Relaxed structures: Fm-3m Cu(110) on Fm-3m SrO(100)

3 cells of Cu(110) on 2 of SrO(100), with [001] along [011]; the film is strained by +2.0% and −3.8% in the plane and +0.1% along its normal. The learned potential PET-MAD placed the film on the substrate, for up to three pairs of terminations. DFT then relaxed up to 6 Å on each side of the interface, with the rest of the substrate held and the rest of the film rigid, and the same atoms of each slab alone.

The interface (Cu30O14Sr14), relaxed in r2SCAN+rVV10:
58
Lattice="3.6408 0 0 0 7.2816 0 0 0 43.2" pbc="T T F"
Sr 3.64 0 7.253
O 1.819 1.816 7.324
Sr 3.64 3.641 7.253
O 1.819 5.457 7.324
O 3.639 0.001 9.804
Sr 1.821 1.822 9.803
O 3.639 3.642 9.804
Sr 1.821 5.463 9.803
Sr 0 0 12.384
O 1.82 1.82 12.384
Sr 0 3.641 12.384
O 1.82 5.461 12.384
O 0 0 14.959
Sr 1.82 1.82 14.959
O 0 3.641 14.959
Sr 1.82 5.461 14.959
Sr 0 0 17.533
O 1.82 1.82 17.533
Sr 0 3.641 17.533
O 1.82 5.461 17.533
Sr 1.821 1.806 20.098
O 0.001 3.638 20.079
Sr 1.821 5.471 20.098
O 0.001 7.279 20.133
O 1.821 1.857 22.622
Sr 0.001 3.636 22.593
O 1.821 5.415 22.623
Sr 0.001 7.277 22.751
Cu 1.822 2.31 24.66
Cu 1.822 4.956 24.661
Cu 1.822 7.273 25.17
Cu 0.001 3.631 25.853
Cu 0.001 1.226 26.068
Cu 0.001 6.037 26.069
Cu 1.822 2.426 27.198
Cu 1.822 4.833 27.198
Cu 1.822 7.27 27.481
Cu 0.002 3.628 28.479
Cu 0.002 1.218 28.589
Cu 0.002 6.038 28.589
Cu 1.822 2.425 29.768
Cu 1.822 4.83 29.768
Cu 1.822 7.268 29.87
Cu 0.002 1.2 31.083
Cu 0.002 3.627 31.083
Cu 0.002 6.054 31.083
Cu 1.822 2.414 32.323
Cu 1.822 4.841 32.323
Cu 1.822 7.268 32.323
Cu 0.001 1.201 33.557
Cu 0.001 3.628 33.557
Cu 0.001 6.056 33.557
Cu 1.82 2.411 34.858
Cu 1.82 4.838 34.858
Cu 1.82 7.266 34.858
Cu 3.64 1.196 35.991
Cu 3.64 3.623 35.991
Cu 3.64 6.05 35.991

The strained slab of Fm-3m Cu(110) alone (Cu30), relaxed in r2SCAN+rVV10:
30
Lattice="3.6408 0 0 0 7.2816 0 0 0 25.6" pbc="T T F"
Cu 1.822 2.41 7.211
Cu 1.822 4.838 7.211
Cu 1.822 7.265 7.211
Cu 0.002 1.197 8.333
Cu 0.002 3.624 8.333
Cu 0.002 6.052 8.333
Cu 1.823 2.412 9.645
Cu 1.823 4.839 9.645
Cu 1.823 7.266 9.645
Cu 0.002 1.198 10.891
Cu 0.002 3.626 10.891
Cu 0.002 6.053 10.891
Cu 1.823 2.412 12.149
Cu 1.823 4.839 12.149
Cu 1.823 7.266 12.149
Cu 0.002 1.198 13.423
Cu 0.002 3.626 13.423
Cu 0.002 6.053 13.423
Cu 1.823 2.412 14.664
Cu 1.823 4.839 14.664
Cu 1.823 7.266 14.664
Cu 0.002 1.199 15.898
Cu 0.002 3.627 15.898
Cu 0.002 6.054 15.898
Cu 1.821 2.409 17.198
Cu 1.821 4.837 17.198
Cu 1.821 7.264 17.198
Cu 0 1.194 18.331
Cu 0 3.621 18.331
Cu 0 6.048 18.331
